Relaxed structures from a DFT study of the reaction H* + H* → H2(g) (recombinative desorption) at neighbouring atoms of two dimers in one row (Si-H and Si-H) on H-covered Si(001)-2×1, with one Sn atom just under the site

They can include metastable forms and reference structures, such as a clean host or a free molecule. Learned potentials proposed many of the starting structures, and made any amorphous part.

A slab (H48Si111Sn), relaxed in r2SCAN+rVV10 with the first 64 atoms held:
160
Lattice="15.3748 0 0 0 15.3748 0 0 0 22.5" pbc="T T F"
H 1.922 0.789 6
H 5.766 0.789 6
H 9.609 0.789 6
H 13.453 0.789 6
H 1.922 3.055 6
H 5.766 3.055 6
H 9.609 3.055 6
H 13.453 3.055 6
H 1.922 4.633 6
H 5.766 4.633 6
H 9.609 4.633 6
H 13.453 4.633 6
H 1.922 6.899 6
H 5.766 6.899 6
H 9.609 6.899 6
H 13.453 6.899 6
H 1.922 8.476 6
H 5.766 8.476 6
H 9.609 8.476 6
H 13.453 8.476 6
H 1.922 10.742 6
H 5.766 10.742 6
H 9.609 10.742 6
H 13.453 10.742 6
H 1.922 12.32 6
H 5.766 12.32 6
H 9.609 12.32 6
H 13.453 12.32 6
H 1.922 14.586 6
H 5.766 14.586 6
H 9.609 14.586 6
H 13.453 14.586 6
Si 1.922 1.922 6.968
Si 5.766 1.922 6.968
Si 9.609 1.922 6.968
Si 13.453 1.922 6.968
Si 1.922 5.766 6.968
Si 5.766 5.766 6.968
Si 9.609 5.766 6.968
Si 13.453 5.766 6.968
Si 1.922 9.609 6.968
Si 5.766 9.609 6.968
Si 9.609 9.609 6.968
Si 13.453 9.609 6.968
Si 1.922 13.453 6.968
Si 5.766 13.453 6.968
Si 9.609 13.453 6.968
Si 13.453 13.453 6.968
Si 0 1.922 8.327
Si 3.844 1.922 8.327
Si 7.687 1.922 8.327
Si 11.531 1.922 8.327
Si 0 5.766 8.327
Si 3.844 5.766 8.327
Si 7.687 5.766 8.327
Si 11.531 5.766 8.327
Si 0 9.609 8.327
Si 3.844 9.609 8.327
Si 7.687 9.609 8.327
Si 11.531 9.609 8.327
Si 0 13.453 8.327
Si 3.844 13.453 8.327
Si 7.687 13.453 8.327
Si 11.531 13.453 8.327
Si 3.884 0.002 9.687
Si 7.659 0.001 9.686
Si 11.568 0 9.681
Si 15.35 -0.001 9.68
Si 3.866 3.839 9.679
Si 7.655 3.847 9.691
Si 11.56 3.842 9.684
Si 15.333 3.843 9.682
Si 3.866 7.692 9.68
Si 7.655 7.684 9.692
Si 11.56 7.689 9.684
Si 15.334 7.689 9.682
Si 3.884 11.529 9.687
Si 7.659 11.53 9.686
Si 11.568 11.531 9.681
Si 15.35 11.532 9.68
Si 1.928 0 10.958
Si 9.617 0.004 10.958
Si 1.911 3.841 10.955
Si 9.612 3.847 10.97
Si 1.911 7.691 10.955
Si 9.612 7.684 10.97
Si 1.928 11.531 10.958
Si 9.617 11.527 10.958
Si 5.773 0.006 11.134
Si 5.75 3.832 11.119
Si 13.447 3.846 11.128
Si 5.75 7.699 11.119
Si 13.447 7.685 11.128
Si 5.773 11.525 11.134
Si 13.461 11.536 11.115
Si 13.461 15.371 11.115
Si 1.927 1.921 12.274
Si 9.625 1.923 12.282
Si 1.862 5.766 12.263
Si 9.646 5.766 12.286
Si 1.927 9.61 12.274
Si 9.625 9.608 12.282
Si 1.929 13.453 12.274
Si 9.619 13.453 12.266
Si 5.777 1.927 12.549
Si 13.466 1.913 12.513
Si 5.623 5.765 12.478
Si 13.435 5.766 12.539
Si 5.777 9.604 12.549
Si 13.466 9.619 12.513
Si 5.771 13.453 12.529
Si 13.463 13.453 12.518
Si 0.111 1.916 13.762
Si 3.735 1.924 13.775
Si 7.823 1.886 13.786
Si 11.451 1.908 13.761
Si 0.078 5.766 13.775
Si 3.651 5.766 13.751
Si 11.423 5.766 13.799
Si 0.111 9.615 13.762
Si 3.735 9.607 13.775
Si 7.823 9.646 13.785
Si 11.451 9.623 13.761
Si 0.115 13.453 13.764
Si 3.74 13.453 13.771
Si 7.807 13.453 13.757
Si 11.435 13.453 13.756
Sn 7.701 5.766 13.977
Si 3.127 -0.001 14.99
Si 0.695 3.839 14.988
Si 3.101 3.843 14.988
Si 10.89 3.809 15.02
Si 0.695 7.692 14.987
Si 3.101 7.688 14.987
Si 10.89 7.722 15.02
Si 0.719 11.532 14.986
Si 3.127 11.532 14.99
Si 10.832 11.54 14.983
Si 8.424 11.562 14.984
Si 8.424 15.344 14.984
Si 0.719 15.373 14.986
Si 10.832 15.366 14.984
Si 8.5 3.652 15.169
Si 8.5 7.879 15.169
H 3.66 0 16.385
H 0.155 3.83 16.379
H 11.502 3.801 16.382
H 3.646 3.87 16.378
H 0.156 7.7 16.38
H 3.645 7.662 16.377
H 11.501 7.731 16.382
H 0.181 11.532 16.379
H 3.661 11.532 16.384
H 11.372 11.544 16.375
H 7.886 11.554 16.377
H 0.181 15.373 16.379
H 7.886 15.351 16.377
H 11.372 15.362 16.375
H 8.036 3.514 16.58
H 8.036 8.017 16.58

A slab (H46Si111Sn), relaxed in r2SCAN+rVV10 with the first 64 atoms held:
158
Lattice="15.3748 0 0 0 15.3748 0 0 0 22.5" pbc="T T F"
H 1.922 0.789 6
H 5.766 0.789 6
H 9.609 0.789 6
H 13.453 0.789 6
H 1.922 3.055 6
H 5.766 3.055 6
H 9.609 3.055 6
H 13.453 3.055 6
H 1.922 4.633 6
H 5.766 4.633 6
H 9.609 4.633 6
H 13.453 4.633 6
H 1.922 6.899 6
H 5.766 6.899 6
H 9.609 6.899 6
H 13.453 6.899 6
H 1.922 8.476 6
H 5.766 8.476 6
H 9.609 8.476 6
H 13.453 8.476 6
H 1.922 10.742 6
H 5.766 10.742 6
H 9.609 10.742 6
H 13.453 10.742 6
H 1.922 12.32 6
H 5.766 12.32 6
H 9.609 12.32 6
H 13.453 12.32 6
H 1.922 14.586 6
H 5.766 14.586 6
H 9.609 14.586 6
H 13.453 14.586 6
Si 1.922 1.922 6.968
Si 5.766 1.922 6.968
Si 9.609 1.922 6.968
Si 13.453 1.922 6.968
Si 1.922 5.766 6.968
Si 5.766 5.766 6.968
Si 9.609 5.766 6.968
Si 13.453 5.766 6.968
Si 1.922 9.609 6.968
Si 5.766 9.609 6.968
Si 9.609 9.609 6.968
Si 13.453 9.609 6.968
Si 1.922 13.453 6.968
Si 5.766 13.453 6.968
Si 9.609 13.453 6.968
Si 13.453 13.453 6.968
Si 0 1.922 8.327
Si 3.844 1.922 8.327
Si 7.687 1.922 8.327
Si 11.531 1.922 8.327
Si 0 5.766 8.327
Si 3.844 5.766 8.327
Si 7.687 5.766 8.327
Si 11.531 5.766 8.327
Si 0 9.609 8.327
Si 3.844 9.609 8.327
Si 7.687 9.609 8.327
Si 11.531 9.609 8.327
Si 0 13.453 8.327
Si 3.844 13.453 8.327
Si 7.687 13.453 8.327
Si 11.531 13.453 8.327
Si 3.888 0.002 9.689
Si 7.66 0.002 9.687
Si 11.573 0.002 9.677
Si 15.35 -0.001 9.681
Si 3.86 3.837 9.672
Si 7.653 3.847 9.687
Si 11.567 3.841 9.678
Si 15.337 3.842 9.678
Si 3.87 7.696 9.681
Si 7.659 7.686 9.694
Si 11.563 7.691 9.685
Si 15.335 7.69 9.681
Si 3.877 11.532 9.684
Si 7.654 11.526 9.693
Si 11.552 11.521 9.697
Si 15.345 11.534 9.679
Si 9.623 15.367 10.948
Si 1.93 -0.001 10.957
Si 1.911 3.84 10.954
Si 9.616 3.828 10.956
Si 1.912 7.695 10.955
Si 9.617 7.692 10.975
Si 1.923 11.536 10.957
Si 9.595 11.508 10.994
Si 5.778 0.002 11.14
Si 5.743 3.824 11.104
Si 13.453 3.841 11.122
Si 5.757 7.717 11.123
Si 13.451 7.693 11.129
Si 5.76 11.543 11.131
Si 13.459 11.543 11.115
Si 13.463 15.366 11.115
Si 1.929 1.921 12.273
Si 9.629 1.911 12.275
Si 1.864 5.767 12.259
Si 9.68 5.757 12.253
Si 1.924 9.615 12.273
Si 1.931 13.455 12.277
Si 9.611 13.454 12.268
Si 5.595 5.764 12.442
Si 9.628 9.572 12.359
Si 5.778 1.93 12.547
Si 13.469 1.91 12.509
Si 13.455 5.763 12.523
Si 13.472 9.631 12.514
Si 5.794 13.457 12.545
Si 13.451 13.454 12.527
Si 5.765 9.63 12.551
Si 0.113 1.916 13.761
Si 3.737 1.924 13.773
Si 7.828 1.885 13.78
Si 11.454 1.899 13.755
Si 0.085 5.767 13.775
Si 3.648 5.767 13.752
Si 11.451 5.759 13.779
Si 0.114 9.622 13.764
Si 3.727 9.62 13.776
Si 11.486 9.681 13.797
Si 7.831 13.406 13.774
Si 11.419 13.438 13.761
Si 0.111 13.455 13.762
Si 3.748 13.455 13.768
Sn 7.673 5.718 13.913
Si 7.752 9.861 13.869
Si 8.59 7.917 14.717
Si 0.697 3.839 14.986
Si 3.103 3.842 14.986
Si 10.913 3.811 15.009
Si 0.699 7.696 14.985
Si 3.106 7.694 14.984
Si 10.945 7.736 14.975
Si 0.719 11.54 14.99
Si 3.127 11.542 14.996
Si 10.753 11.562 15.022
Si 8.413 15.333 14.971
Si 0.721 15.373 14.986
Si 3.13 15.373 14.989
Si 10.822 15.361 14.979
Si 8.527 3.656 15.154
Si 8.324 11.648 15.265
H 0.183 0.002 16.378
H 3.662 0.003 16.384
H 0.157 3.833 16.378
H 11.515 3.811 16.374
H 3.649 3.873 16.375
H 0.161 7.7 16.378
H 3.65 7.664 16.374
H 11.347 7.688 16.411
H 0.175 11.536 16.38
H 3.662 11.535 16.389
H 11.411 11.574 16.363
H 7.884 15.361 16.368
H 11.366 15.368 16.37
H 8.036 3.575 16.56

A slab (H46Si111Sn), relaxed in r2SCAN+rVV10 with the first 64 atoms held:
158
Lattice="15.3748 0 0 0 15.3748 0 0 0 22.5" pbc="T T F"
H 1.922 0.789 6
H 5.766 0.789 6
H 9.609 0.789 6
H 13.453 0.789 6
H 1.922 3.055 6
H 5.766 3.055 6
H 9.609 3.055 6
H 13.453 3.055 6
H 1.922 4.633 6
H 5.766 4.633 6
H 9.609 4.633 6
H 13.453 4.633 6
H 1.922 6.899 6
H 5.766 6.899 6
H 9.609 6.899 6
H 13.453 6.899 6
H 1.922 8.476 6
H 5.766 8.476 6
H 9.609 8.476 6
H 13.453 8.476 6
H 1.922 10.742 6
H 5.766 10.742 6
H 9.609 10.742 6
H 13.453 10.742 6
H 1.922 12.32 6
H 5.766 12.32 6
H 9.609 12.32 6
H 13.453 12.32 6
H 1.922 14.586 6
H 5.766 14.586 6
H 9.609 14.586 6
H 13.453 14.586 6
Si 1.922 1.922 6.968
Si 5.766 1.922 6.968
Si 9.609 1.922 6.968
Si 13.453 1.922 6.968
Si 1.922 5.766 6.968
Si 5.766 5.766 6.968
Si 9.609 5.766 6.968
Si 13.453 5.766 6.968
Si 1.922 9.609 6.968
Si 5.766 9.609 6.968
Si 9.609 9.609 6.968
Si 13.453 9.609 6.968
Si 1.922 13.453 6.968
Si 5.766 13.453 6.968
Si 9.609 13.453 6.968
Si 13.453 13.453 6.968
Si 0 1.922 8.327
Si 3.844 1.922 8.327
Si 7.687 1.922 8.327
Si 11.531 1.922 8.327
Si 0 5.766 8.327
Si 3.844 5.766 8.327
Si 7.687 5.766 8.327
Si 11.531 5.766 8.327
Si 0 9.609 8.327
Si 3.844 9.609 8.327
Si 7.687 9.609 8.327
Si 11.531 9.609 8.327
Si 0 13.453 8.327
Si 3.844 13.453 8.327
Si 7.687 13.453 8.327
Si 11.531 13.453 8.327
Si 3.883 0.002 9.686
Si 7.66 0.001 9.686
Si 11.571 0.001 9.678
Si 15.351 0 9.679
Si 3.865 3.838 9.678
Si 7.655 3.847 9.691
Si 11.562 3.842 9.682
Si 15.335 3.842 9.681
Si 3.865 7.692 9.679
Si 7.656 7.685 9.694
Si 11.557 7.69 9.688
Si 15.333 7.688 9.681
Si 3.883 11.529 9.687
Si 7.66 11.529 9.688
Si 11.564 11.53 9.684
Si 15.348 11.532 9.68
Si 1.928 0 10.958
Si 9.621 0.005 10.953
Si 1.911 3.84 10.955
Si 9.614 3.845 10.967
Si 1.91 7.69 10.955
Si 9.61 7.688 10.979
Si 1.927 11.531 10.958
Si 9.613 11.524 10.968
Si 5.772 0.007 11.132
Si 5.749 3.83 11.116
Si 13.449 3.844 11.126
Si 5.749 7.699 11.118
Si 13.448 7.684 11.128
Si 5.772 11.525 11.134
Si 13.461 11.536 11.115
Si 13.464 15.371 11.113
Si 1.927 1.921 12.274
Si 9.627 1.922 12.278
Si 1.862 5.765 12.262
Si 9.655 5.764 12.282
Si 1.925 9.61 12.274
Si 9.626 9.609 12.308
Si 1.929 13.453 12.274
Si 9.623 13.455 12.266
Si 5.777 1.927 12.548
Si 13.467 1.912 12.511
Si 5.618 5.764 12.473
Si 13.439 5.763 12.536
Si 5.77 9.604 12.548
Si 13.468 9.618 12.512
Si 5.766 13.454 12.524
Si 13.465 13.455 12.517
Si 7.799 13.463 13.747
Si 0.111 1.916 13.762
Si 3.735 1.924 13.775
Si 7.826 1.884 13.781
Si 11.452 1.907 13.758
Si 0.079 5.765 13.776
Si 3.649 5.765 13.752
Si 11.43 5.762 13.797
Si 0.111 9.614 13.763
Si 3.731 9.607 13.776
Si 7.8 9.641 13.805
Si 11.463 9.623 13.771
Si 0.115 13.453 13.763
Si 3.739 13.453 13.771
Si 11.439 13.456 13.755
Sn 7.696 5.755 13.967
Si 8.442 11.571 14.93
Si 3.127 -0.001 14.99
Si 0.695 3.839 14.988
Si 3.102 3.842 14.988
Si 10.892 3.807 15.018
Si 0.694 7.691 14.988
Si 3.101 7.687 14.988
Si 10.899 7.718 15.018
Si 0.718 11.533 14.986
Si 3.127 11.532 14.991
Si 10.839 11.544 14.983
Si 8.424 15.346 14.982
Si 0.719 15.373 14.986
Si 10.832 15.367 14.983
Si 8.51 7.859 15.138
Si 8.503 3.649 15.165
H 3.661 -0.001 16.385
H 0.156 3.829 16.38
H 11.502 3.798 16.381
H 3.647 3.87 16.378
H 0.155 7.699 16.38
H 3.645 7.661 16.378
H 11.507 7.714 16.381
H 0.179 11.534 16.378
H 3.66 11.533 16.385
H 11.37 11.556 16.377
H 0.181 15.373 16.379
H 7.884 15.354 16.374
H 11.371 15.365 16.375
H 8.034 3.514 16.574

A slab (H46Si111Sn), relaxed in r2SCAN+rVV10 with the first 64 atoms held:
158
Lattice="15.3748 0 0 0 15.3748 0 0 0 22.5" pbc="T T F"
H 1.922 0.789 6
H 5.766 0.789 6
H 9.609 0.789 6
H 13.453 0.789 6
H 1.922 3.055 6
H 5.766 3.055 6
H 9.609 3.055 6
H 13.453 3.055 6
H 1.922 4.633 6
H 5.766 4.633 6
H 9.609 4.633 6
H 13.453 4.633 6
H 1.922 6.899 6
H 5.766 6.899 6
H 9.609 6.899 6
H 13.453 6.899 6
H 1.922 8.476 6
H 5.766 8.476 6
H 9.609 8.476 6
H 13.453 8.476 6
H 1.922 10.742 6
H 5.766 10.742 6
H 9.609 10.742 6
H 13.453 10.742 6
H 1.922 12.32 6
H 5.766 12.32 6
H 9.609 12.32 6
H 13.453 12.32 6
H 1.922 14.586 6
H 5.766 14.586 6
H 9.609 14.586 6
H 13.453 14.586 6
Si 1.922 1.922 6.968
Si 5.766 1.922 6.968
Si 9.609 1.922 6.968
Si 13.453 1.922 6.968
Si 1.922 5.766 6.968
Si 5.766 5.766 6.968
Si 9.609 5.766 6.968
Si 13.453 5.766 6.968
Si 1.922 9.609 6.968
Si 5.766 9.609 6.968
Si 9.609 9.609 6.968
Si 13.453 9.609 6.968
Si 1.922 13.453 6.968
Si 5.766 13.453 6.968
Si 9.609 13.453 6.968
Si 13.453 13.453 6.968
Si 0 1.922 8.327
Si 3.844 1.922 8.327
Si 7.687 1.922 8.327
Si 11.531 1.922 8.327
Si 0 5.766 8.327
Si 3.844 5.766 8.327
Si 7.687 5.766 8.327
Si 11.531 5.766 8.327
Si 0 9.609 8.327
Si 3.844 9.609 8.327
Si 7.687 9.609 8.327
Si 11.531 9.609 8.327
Si 0 13.453 8.327
Si 3.844 13.453 8.327
Si 7.687 13.453 8.327
Si 11.531 13.453 8.327
Si 3.877 0.004 9.679
Si 7.656 0.002 9.681
Si 11.575 0 9.677
Si 15.353 0 9.677
Si 3.872 3.839 9.683
Si 7.654 3.846 9.691
Si 11.563 3.84 9.683
Si 15.335 3.842 9.682
Si 3.86 7.69 9.677
Si 7.647 7.688 9.697
Si 11.545 7.7 9.702
Si 15.329 7.687 9.681
Si 3.886 11.525 9.687
Si 7.662 11.528 9.688
Si 11.577 11.529 9.678
Si 15.353 11.531 9.68
Si 9.618 0.028 10.943
Si 1.927 0.001 10.958
Si 1.913 3.841 10.954
Si 9.614 3.856 10.962
Si 1.907 7.685 10.954
Si 9.589 7.697 11.003
Si 1.93 11.526 10.959
Si 9.626 11.521 10.954
Si 5.764 0.016 11.118
Si 13.468 0 11.111
Si 5.756 3.837 11.127
Si 13.449 3.849 11.127
Si 5.738 7.681 11.118
Si 13.446 7.678 11.13
Si 5.777 11.506 11.135
Si 13.467 11.526 11.117
Si 9.654 13.461 12.232
Si 1.928 1.922 12.274
Si 9.626 1.934 12.28
Si 1.866 5.763 12.266
Si 9.644 5.762 12.286
Si 1.927 9.604 12.273
Si 9.629 9.646 12.349
Si 1.932 13.451 12.27
Si 5.778 1.924 12.547
Si 13.469 1.914 12.511
Si 5.655 5.761 12.501
Si 13.427 5.763 12.546
Si 13.474 9.606 12.517
Si 5.739 13.455 12.489
Si 13.486 13.453 12.504
Si 5.771 9.58 12.551
Si 3.662 5.762 13.748
Si 7.778 13.491 13.685
Si 11.463 13.461 13.737
Si 0.113 1.917 13.762
Si 3.737 1.925 13.774
Si 7.824 1.886 13.785
Si 11.453 1.917 13.757
Si 0.077 5.762 13.773
Si 11.415 5.777 13.8
Si 0.117 9.606 13.766
Si 3.732 9.593 13.775
Si 11.482 9.564 13.794
Si 0.124 13.45 13.765
Si 3.737 13.452 13.772
Si 7.761 9.431 13.883
Sn 7.739 5.853 14.008
Si 8.541 11.481 14.496
Si 10.885 11.525 14.935
Si 0.722 -0.001 14.986
Si 3.13 0.001 14.989
Si 0.698 3.839 14.988
Si 3.105 3.844 14.987
Si 10.878 3.815 15.013
Si 0.698 7.683 14.992
Si 3.103 7.677 14.993
Si 0.726 11.527 14.984
Si 3.135 11.524 14.986
Si 8.45 15.335 14.974
Si 10.852 15.364 14.972
Si 10.81 7.696 15.055
Si 8.485 3.674 15.154
Si 8.415 7.847 15.522
H 0.158 3.827 16.38
H 11.492 3.797 16.375
H 3.649 3.865 16.377
H 0.155 7.695 16.382
H 3.65 7.658 16.381
H 11.556 7.694 16.351
H 0.192 11.532 16.378
H 3.667 11.53 16.381
H 11.188 11.584 16.394
H 7.893 15.291 16.358
H 11.382 15.346 16.368
H 0.183 15.369 16.378
H 3.665 15.371 16.383
H 8.039 3.506 16.568
